Relaxed structures: P6/mmm ScB2(0001) on P63mc CdSe(10-10)

7 cells of ScB2(0001) on 2 of CdSe(10-10), with [1-540] along [1-21-3]; the film is strained by +4.1% and −2.1% in the plane and −0.2% along its normal. The learned potential PET-MAD placed the film on the substrate, for up to three pairs of terminations. DFT then relaxed up to 6 Å on each side of the interface, with the rest of the substrate held and the rest of the film rigid, and the same atoms of each slab alone.

The strained slab of P6/mmm ScB2(0001) alone (56 B and 28 Sc atoms), relaxed in r2SCAN+rVV10:
84
Lattice="4.3285 7.0487 0 -4.3285 7.0487 0 0 0 25.6" pbc="T T F"
Sc -0.722 4.766 6.723
Sc 2.37 5.773 6.723
Sc -3.195 6.78 6.723
Sc -0.104 7.787 6.723
Sc 2.988 8.793 6.723
Sc -2.577 9.8 6.723
Sc 0.515 10.807 6.723
B 0.508 1.411 8.431
B -0.096 3.085 8.431
B -1.966 3.425 8.431
B 1.126 4.432 8.431
B -2.57 5.099 8.43
B 0.522 6.106 8.431
B -1.347 6.446 8.431
B 3.614 7.113 8.431
B 1.745 7.452 8.431
B -1.951 8.12 8.431
B 1.14 9.126 8.431
B -0.729 9.467 8.431
B -1.333 11.141 8.431
B -0.111 12.487 8.431
Sc -0.722 4.765 10.209
Sc 2.37 5.772 10.209
Sc -3.195 6.779 10.209
Sc -0.103 7.786 10.209
Sc 2.989 8.793 10.209
Sc -2.577 9.8 10.209
Sc 0.515 10.807 10.209
B 0.507 1.412 11.956
B -0.095 3.084 11.957
B -1.966 3.426 11.956
B 1.126 4.433 11.956
B -2.568 5.098 11.957
B 0.524 6.105 11.957
B -1.348 6.447 11.956
B 3.615 7.112 11.957
B 1.744 7.454 11.956
B -1.95 8.118 11.957
B 1.142 9.126 11.957
B -0.729 9.468 11.956
B -1.331 11.139 11.957
B -0.111 12.489 11.956
Sc -0.721 4.766 13.718
Sc 2.371 5.773 13.718
Sc -3.194 6.78 13.718
Sc -0.103 7.787 13.718
Sc 2.989 8.794 13.718
Sc -2.576 9.801 13.718
Sc 0.516 10.808 13.718
B 0.507 1.409 15.463
B -0.092 3.081 15.463
B -1.966 3.423 15.463
B 1.125 4.43 15.463
B -2.565 5.094 15.463
B 0.526 6.101 15.463
B -1.348 6.444 15.463
B 3.618 7.108 15.463
B 1.744 7.451 15.463
B -1.947 8.115 15.463
B 1.145 9.122 15.463
B -0.73 9.464 15.463
B -1.329 11.136 15.463
B -0.111 12.485 15.463
Sc -0.722 4.763 17.267
Sc 2.37 5.769 17.267
Sc -3.195 6.776 17.267
Sc -0.103 7.783 17.267
Sc 2.988 8.79 17.267
Sc -2.577 9.797 17.267
Sc 0.515 10.804 17.267
B 0.496 1.412 18.869
B -0.084 3.074 18.87
B -1.977 3.426 18.869
B 1.114 4.433 18.869
B -2.558 5.088 18.87
B 0.534 6.095 18.87
B -1.359 6.447 18.869
B 3.626 7.102 18.87
B 1.733 7.454 18.869
B -1.939 8.109 18.87
B 1.152 9.116 18.87
B -0.741 9.468 18.869
B -1.321 11.13 18.87
B -0.122 12.489 18.869

The interface (56 B, 24 Cd, 28 Sc and 24 Se atoms), relaxed in r2SCAN+rVV10:
132
Lattice="4.3285 7.0487 0 -4.3285 7.0487 0 0 0 48" pbc="T T F"
Se -2.165 4.154 6.759
Se 2.163 4.154 6.759
Cd -2.161 6.536 7.596
Cd 2.167 6.535 7.596
Cd 0 3.524 8.107
Cd 0 10.572 8.107
Se 0.001 0.805 8.227
Se 0.001 7.853 8.227
Se -0.001 4.354 10.661
Cd 0.001 7.003 10.746
Se -0.001 11.402 10.661
Cd 0.001 14.052 10.746
Se -2.164 7.919 11.939
Se 2.164 7.919 11.939
Cd -2.164 10.571 11.939
Cd 2.164 10.571 11.939
Se -2.164 4.394 14.438
Se 2.164 4.394 14.438
Cd -2.164 7.047 14.438
Cd 2.164 7.047 14.438
Se 0 0.87 15.687
Cd 0 3.523 15.687
Se 0 7.919 15.687
Cd 0 10.571 15.687
Se 0 4.394 18.186
Cd 0 7.047 18.186
Se 0 11.443 18.186
Cd 0 14.096 18.186
Se -2.164 7.919 19.436
Se 2.164 7.919 19.436
Cd -2.164 10.571 19.436
Cd 2.164 10.571 19.436
Se -2.164 4.394 21.935
Se 2.164 4.394 21.935
Cd -2.164 7.047 21.935
Cd 2.164 7.047 21.935
Cd -0.004 3.328 22.999
Se 0.003 7.954 23.159
Cd -0.001 10.6 23.157
Se -0.012 0.733 23.339
Se 0.047 4.296 25.448
Cd -0.1 6.876 25.561
Se 0.007 11.537 25.608
Cd 4.279 7.098 26.076
Cd 2.166 3.73 26.947
Cd -2.09 3.98 26.916
Se -2.058 8.044 26.873
Se 1.857 7.949 27.056
B -1.649 7.83 28.938
B 2.017 7.13 28.991
B 1.429 8.85 28.993
B 0.182 2.787 29.125
B -1.641 3.167 29.111
B 1.376 4.134 29.13
B -2.234 4.804 29.118
B 0.764 5.773 29.089
B -1.019 6.12 29.105
B 3.948 6.795 29.101
B -3.586 8.179 29.1
B -0.446 9.23 29.096
B -1.026 10.854 29.124
B 0.174 12.219 29.124
Sc 2.652 5.486 30.688
Sc -2.876 6.491 30.681
Sc 0.173 7.502 30.652
Sc 3.253 8.49 30.684
Sc -2.29 9.498 30.713
Sc 0.81 10.527 30.695
Sc -0.415 4.461 30.764
B 0.195 2.785 32.5
B -1.684 3.129 32.502
B 1.417 4.14 32.508
B -2.284 4.807 32.507
B 0.819 5.819 32.498
B -1.063 6.16 32.492
B 3.906 6.819 32.506
B 2.029 7.16 32.489
B -1.658 7.828 32.492
B -3.537 8.163 32.499
B 1.429 8.832 32.483
B -0.443 9.175 32.485
B -1.039 10.852 32.504
B 0.177 12.197 32.502
Sc -0.433 4.473 34.237
Sc 2.659 5.48 34.237
Sc -2.906 6.487 34.237
Sc 0.185 7.494 34.237
Sc 3.277 8.501 34.237
Sc -2.288 9.508 34.237
Sc 0.804 10.515 34.237
B 0.193 2.791 35.998
B -1.678 3.133 35.997
B 1.414 4.14 35.997
B -2.28 4.805 35.998
B 0.812 5.811 35.998
B -1.059 6.154 35.997
B 3.904 6.818 35.998
B 2.032 7.161 35.997
B -1.662 7.825 35.998
B -3.533 8.168 35.997
B 1.43 8.832 35.998
B -0.441 9.175 35.997
B -1.043 10.846 35.998
B 0.177 12.195 35.997
Sc -0.433 4.475 37.747
Sc 2.659 5.482 37.747
Sc -2.906 6.489 37.747
Sc 0.185 7.496 37.747
Sc 3.277 8.503 37.747
Sc -2.288 9.51 37.747
Sc 0.804 10.517 37.747
B 0.192 2.79 39.526
B -1.681 3.13 39.527
B 1.41 4.137 39.527
B -2.281 4.804 39.526
B 0.81 5.811 39.526
B -1.063 6.151 39.527
B 3.902 6.818 39.526
B 2.029 7.158 39.527
B -1.663 7.825 39.526
B -3.536 8.165 39.527
B 1.429 8.832 39.526
B -0.445 9.172 39.527
B -1.045 10.846 39.526
B 0.174 12.193 39.527
Sc -0.437 4.476 41.225
Sc 2.655 5.483 41.225
Sc -2.911 6.49 41.225
Sc 0.181 7.497 41.225
Sc 3.273 8.504 41.225
Sc -2.292 9.511 41.225
Sc 0.799 10.518 41.225

The strained slab of P6/mmm ScB2(0001) alone (56 B and 28 Sc atoms), relaxed in r2SCAN+rVV10:
84
Lattice="4.3285 7.0487 0 -4.3285 7.0487 0 0 0 25.6" pbc="T T F"
B 0.24 2.792 6.723
B -1.748 3.153 6.723
B 1.343 4.159 6.723
B -2.234 4.806 6.723
B 0.859 5.813 6.723
B -1.13 6.173 6.723
B 3.95 6.82 6.723
B 1.961 7.181 6.723
B -1.615 7.826 6.723
B -3.604 8.187 6.723
B 1.477 8.835 6.723
B -0.512 9.194 6.723
B -0.996 10.848 6.723
B 0.106 12.216 6.723
Sc -0.445 4.483 8.328
Sc 2.647 5.49 8.327
Sc -2.919 6.497 8.328
Sc 0.173 7.504 8.327
Sc 3.265 8.511 8.328
Sc -2.3 9.518 8.327
Sc 0.792 10.525 8.328
B 0.186 2.804 10.143
B -1.694 3.142 10.143
B 1.398 4.148 10.143
B -2.288 4.817 10.143
B 0.804 5.824 10.143
B -1.076 6.162 10.143
B 3.896 6.831 10.143
B 2.016 7.169 10.143
B -1.67 7.838 10.143
B -3.549 8.176 10.143
B 1.422 8.845 10.143
B -0.457 9.183 10.143
B -1.051 10.859 10.143
B 0.161 12.204 10.143
Sc -0.445 4.483 11.883
Sc 2.647 5.49 11.883
Sc -2.918 6.497 11.883
Sc 0.173 7.504 11.883
Sc 3.265 8.511 11.883
Sc -2.3 9.518 11.883
Sc 0.792 10.525 11.883
B 0.181 2.801 13.644
B -1.69 3.143 13.643
B 1.402 4.15 13.643
B -2.292 4.815 13.644
B 0.8 5.821 13.644
B -1.072 6.164 13.643
B 3.891 6.828 13.644
B 2.02 7.171 13.643
B -1.674 7.835 13.644
B -3.545 8.178 13.643
B 1.418 8.842 13.644
B -0.453 9.185 13.643
B -1.055 10.856 13.644
B 0.165 12.205 13.643
Sc -0.445 4.485 15.393
Sc 2.647 5.492 15.393
Sc -2.919 6.499 15.393
Sc 0.173 7.506 15.393
Sc 3.265 8.513 15.393
Sc -2.3 9.52 15.393
Sc 0.791 10.527 15.393
B 0.18 2.8 17.172
B -1.694 3.14 17.173
B 1.398 4.147 17.173
B -2.294 4.814 17.172
B 0.798 5.821 17.172
B -1.075 6.161 17.173
B 3.89 6.828 17.172
B 2.017 7.168 17.173
B -1.675 7.835 17.172
B -3.549 8.175 17.173
B 1.416 8.842 17.172
B -0.457 9.182 17.173
B -1.057 10.856 17.172
B 0.161 12.203 17.173
Sc -0.449 4.486 18.87
Sc 2.642 5.493 18.87
Sc -2.923 6.5 18.87
Sc 0.169 7.507 18.87
Sc 3.261 8.514 18.87
Sc -2.304 9.521 18.87
Sc 0.787 10.528 18.87
